Relaxed structures: F-43m BN(100) on P4/mbm RbAlF4(001)

4 cells of BN(100) on 1 of RbAlF4(001), with [01-1] along [100]; the film is strained by −0.6% and −0.6% in the plane and +0.3% along its normal. The learned potential PET-MAD placed the film on the substrate, for up to three pairs of terminations. DFT then relaxed up to 6 Å on each side of the interface, with the rest of the substrate held and the rest of the film rigid, and the same atoms of each slab alone.

The interface (6 Al, 32 B, 24 F, 32 N and 6 Rb atoms), relaxed in r2SCAN+rVV10:
100
Lattice="5.0745 0 0 0 5.0745 0 0 0 50.4" pbc="T T F"
Rb 5.069 2.533 7.57
F 2.532 2.54 8.368
F 5.064 5.07 8.367
F 1.499 1.03 10.136
F 4.051 1.52 10.132
Al 2.531 2.537 10.137
F 1.009 3.552 10.135
F 3.562 4.043 10.146
Al 5.068 5.074 10.136
F 5.071 0.003 11.898
F 2.53 2.534 11.899
Rb 2.537 0 13.285
Rb 0 2.537 13.285
F 0 0 14.639
F 2.537 2.537 14.639
Al 0 0 16.402
F 1.515 1.022 16.402
F 4.053 1.515 16.402
Al 2.537 2.537 16.402
F 1.022 3.559 16.402
F 3.559 4.053 16.402
F 0 0 18.164
F 2.537 2.537 18.164
Rb 2.537 0 19.518
Rb 0 2.537 19.518
F 5.069 0.002 20.884
F 2.545 2.533 20.885
F 1.525 1.01 22.641
F 4.043 1.502 22.644
Al 2.537 2.534 22.648
F 1.031 3.565 22.626
F 3.551 4.058 22.648
Al 0.001 5.071 22.648
F 2.528 2.536 24.413
F 0.008 5.066 24.413
Rb 2.545 5.074 25.212
N 2.55 0.007 28.379
N 0.013 2.544 28.376
B 2.55 1 29.304
B 0.013 1.554 29.299
B 0.013 3.535 29.299
B 2.55 4.088 29.304
N 1.282 1.276 30.151
N 3.818 1.276 30.151
N 1.282 3.812 30.151
N 3.818 3.812 30.151
B 1.266 0.007 31.066
B 3.834 0.007 31.067
B 1.297 2.544 31.067
B 3.803 2.544 31.067
N 0.013 0.007 31.972
N 2.55 0.007 31.968
N 0.013 2.544 31.968
N 2.55 2.544 31.973
B 0.013 1.276 32.874
B 2.55 1.276 32.874
B 0.013 3.813 32.874
B 2.55 3.813 32.874
N 1.282 1.276 33.78
N 3.819 1.276 33.78
N 1.282 3.813 33.78
N 3.819 3.813 33.78
B 1.282 0.007 34.685
B 3.819 0.007 34.685
B 1.282 2.544 34.685
B 3.819 2.544 34.685
N 0.013 0.007 35.591
N 2.55 0.007 35.591
N 0.013 2.544 35.591
N 2.55 2.544 35.591
B 0.013 1.276 36.496
B 2.55 1.276 36.496
B 0.013 3.813 36.496
B 2.55 3.813 36.496
N 1.282 1.276 37.402
N 3.819 1.276 37.402
N 1.282 3.813 37.402
N 3.819 3.813 37.402
B 1.282 0.007 38.308
B 3.819 0.007 38.308
B 1.282 2.544 38.308
B 3.819 2.544 38.308
N 0.012 0.006 39.219
N 2.549 0.006 39.21
N 0.012 2.543 39.21
N 2.55 2.543 39.219
B 0.013 1.295 40.103
B 2.55 1.255 40.102
B 0.013 3.792 40.102
B 2.55 3.832 40.103
N 1.281 1.274 41.029
N 3.817 1.274 41.029
N 1.28 3.812 41.029
N 3.818 3.812 41.029
B 1 0.007 41.859
B 4.095 0.006 41.859
B 1.558 2.543 41.859
B 3.537 2.545 41.859
N 0.011 0.008 42.816
N 2.548 2.546 42.816

The strained slab of F-43m BN(100) alone (32 B and 32 N atoms), relaxed in r2SCAN+rVV10:
64
Lattice="5.0745 0 0 0 5.0745 0 0 0 28" pbc="T T F"
N 2.55 0.005 6.786
N 0.013 2.542 6.786
B 2.55 0.995 7.713
B 0.013 1.552 7.713
B 0.013 3.532 7.713
B 2.55 4.089 7.713
N 1.282 1.273 8.56
N 3.819 1.273 8.56
N 1.281 3.811 8.56
N 3.819 3.811 8.56
B 1.266 0.005 9.476
B 3.835 0.005 9.476
B 1.298 2.542 9.477
B 3.803 2.542 9.476
N 0.013 0.005 10.382
N 2.55 0.005 10.378
N 0.013 2.542 10.378
N 2.55 2.542 10.382
B 0.013 1.273 11.284
B 2.55 1.273 11.284
B 0.013 3.811 11.284
B 2.55 3.811 11.284
N 1.282 1.273 12.189
N 3.819 1.273 12.189
N 1.282 3.811 12.189
N 3.819 3.811 12.189
B 1.282 0.005 13.095
B 3.819 0.005 13.095
B 1.282 2.542 13.095
B 3.819 2.542 13.095
N 0.013 0.005 14
N 2.55 0.005 14
N 0.013 2.542 14
N 2.55 2.542 14
B 0.013 1.273 14.906
B 2.55 1.273 14.906
B 0.013 3.811 14.906
B 2.55 3.811 14.906
N 1.282 1.273 15.812
N 3.819 1.273 15.812
N 1.282 3.811 15.812
N 3.819 3.811 15.812
B 1.282 0.005 16.717
B 3.819 0.005 16.717
B 1.282 2.542 16.717
B 3.819 2.542 16.717
N 0.012 0.004 17.628
N 2.549 0.004 17.62
N 0.012 2.541 17.62
N 2.55 2.541 17.628
B 0.013 1.293 18.512
B 2.55 1.253 18.512
B 0.013 3.79 18.512
B 2.55 3.83 18.512
N 1.281 1.272 19.439
N 3.817 1.272 19.439
N 1.28 3.809 19.439
N 3.818 3.809 19.439
B 1 0.005 20.268
B 4.095 0.004 20.268
B 1.558 2.541 20.268
B 3.537 2.542 20.268
N 0.011 0.006 21.226
N 2.548 2.543 21.226

The interface (6 Al, 32 B, 24 F, 32 N and 6 Rb atoms), relaxed in r2SCAN+rVV10:
100
Lattice="5.0745 0 0 0 5.0745 0 0 0 48" pbc="T T F"
Rb 5.069 2.533 7.254
F 2.532 2.54 8.052
F 5.064 5.07 8.052
F 1.499 1.03 9.82
F 4.051 1.52 9.816
Al 2.531 2.537 9.821
F 1.009 3.552 9.819
F 3.562 4.043 9.831
Al 5.068 5.074 9.821
F 5.071 0.003 11.582
F 2.53 2.534 11.583
Rb 2.537 0 12.969
Rb 0 2.537 12.969
F 0 0 14.323
F 2.537 2.537 14.323
Al 0 0 16.086
F 1.515 1.022 16.086
F 4.053 1.515 16.086
Al 2.537 2.537 16.086
F 1.022 3.559 16.086
F 3.559 4.053 16.086
F 0 0 17.848
F 2.537 2.537 17.848
Rb 2.537 0 19.202
Rb 0 2.537 19.202
F 2.546 2.538 20.582
F 0.006 5.073 20.583
F 1.526 1.02 22.337
F 4.046 1.498 22.34
Al 2.546 2.536 22.348
F 1.047 3.574 22.339
F 3.569 4.051 22.342
Al 0.01 5.073 22.349
F 0.013 0 24.121
F 2.545 2.535 24.116
Rb 2.552 5.072 24.842
B 0.025 0 27.216
B 2.563 2.537 27.223
N 1.282 0 27.64
N 3.842 0 27.639
N 1.305 2.538 27.639
N 3.821 2.538 27.639
B 1.293 1.271 28.548
B 3.832 1.271 28.548
B 1.294 3.804 28.548
B 3.832 3.804 28.548
N 0.025 1.282 29.463
N 2.563 1.256 29.463
N 0.025 3.794 29.463
N 2.563 3.818 29.463
B 0.025 0.001 30.366
B 2.563 0 30.368
B 0.025 2.538 30.368
B 2.563 2.537 30.366
N 1.294 0 31.271
N 3.831 0 31.271
N 1.294 2.538 31.271
N 3.831 2.538 31.271
B 1.294 1.269 32.176
B 3.831 1.269 32.176
B 1.294 3.806 32.176
B 3.831 3.806 32.176
N 0.025 1.269 33.082
N 2.563 1.269 33.082
N 0.025 3.806 33.082
N 2.563 3.806 33.082
B 0.025 0 33.987
B 2.563 0 33.987
B 0.025 2.538 33.987
B 2.563 2.538 33.987
N 1.294 0 34.893
N 3.831 0 34.893
N 1.294 2.538 34.893
N 3.831 2.538 34.893
B 1.294 1.269 35.799
B 3.831 1.269 35.799
B 1.294 3.806 35.799
B 3.831 3.806 35.799
N 0.025 1.269 36.704
N 2.563 1.269 36.704
N 0.025 3.806 36.704
N 2.563 3.806 36.704
B 0.026 0 37.596
B 2.563 0.001 37.597
B 0.026 2.538 37.597
B 2.563 2.537 37.596
N 1.282 0 38.506
N 3.843 0 38.506
N 1.306 2.537 38.506
N 3.819 2.538 38.506
B 1.294 1.27 39.415
B 3.831 1.269 39.416
B 1.294 3.806 39.416
B 3.831 3.807 39.415
N 0.024 1.272 40.327
N 2.561 1.265 40.323
N 0.023 3.803 40.323
N 2.561 3.809 40.327
B 2.559 0.001 40.712
B 0.022 2.538 40.712

The strained slab of F-43m BN(100) alone (32 B and 32 N atoms), relaxed in r2SCAN+rVV10:
64
Lattice="5.0745 0 0 0 5.0745 0 0 0 26.88" pbc="T T F"
B 0.03 0 6.691
B 2.567 2.537 6.69
N 1.291 0 7.092
N 3.844 0 7.092
N 1.306 2.537 7.091
N 3.828 2.537 7.092
B 1.299 1.268 8.001
B 3.837 1.268 8.001
B 1.299 3.806 8.001
B 3.837 3.806 8.001
N 0.031 1.281 8.916
N 2.568 1.256 8.916
N 0.031 3.793 8.917
N 2.568 3.818 8.916
B 0.031 0 9.819
B 2.568 0 9.82
B 0.03 2.537 9.821
B 2.568 2.537 9.819
N 1.299 0 10.723
N 3.836 0 10.723
N 1.299 2.537 10.723
N 3.836 2.537 10.723
B 1.299 1.268 11.629
B 3.836 1.268 11.629
B 1.299 3.806 11.629
B 3.836 3.806 11.629
N 0.03 1.268 12.535
N 2.568 1.268 12.535
N 0.03 3.806 12.535
N 2.568 3.806 12.535
B 0.03 0 13.44
B 2.568 0 13.44
B 0.03 2.537 13.44
B 2.568 2.537 13.44
N 1.299 0 14.346
N 3.836 0 14.346
N 1.299 2.537 14.346
N 3.836 2.537 14.346
B 1.299 1.268 15.252
B 3.836 1.268 15.252
B 1.299 3.806 15.252
B 3.836 3.806 15.252
N 0.03 1.268 16.157
N 2.568 1.268 16.157
N 0.03 3.806 16.157
N 2.568 3.806 16.157
B 0.031 0 17.049
B 2.568 0 17.05
B 0.031 2.538 17.05
B 2.568 2.537 17.049
N 1.287 0 17.959
N 3.848 0 17.959
N 1.311 2.537 17.959
N 3.824 2.537 17.959
B 1.299 1.269 18.868
B 3.836 1.268 18.868
B 1.298 3.806 18.868
B 3.836 3.807 18.868
N 0.029 1.272 19.779
N 2.566 1.265 19.776
N 0.028 3.802 19.776
N 2.566 3.809 19.779
B 2.564 0.001 20.165
B 0.027 2.538 20.165
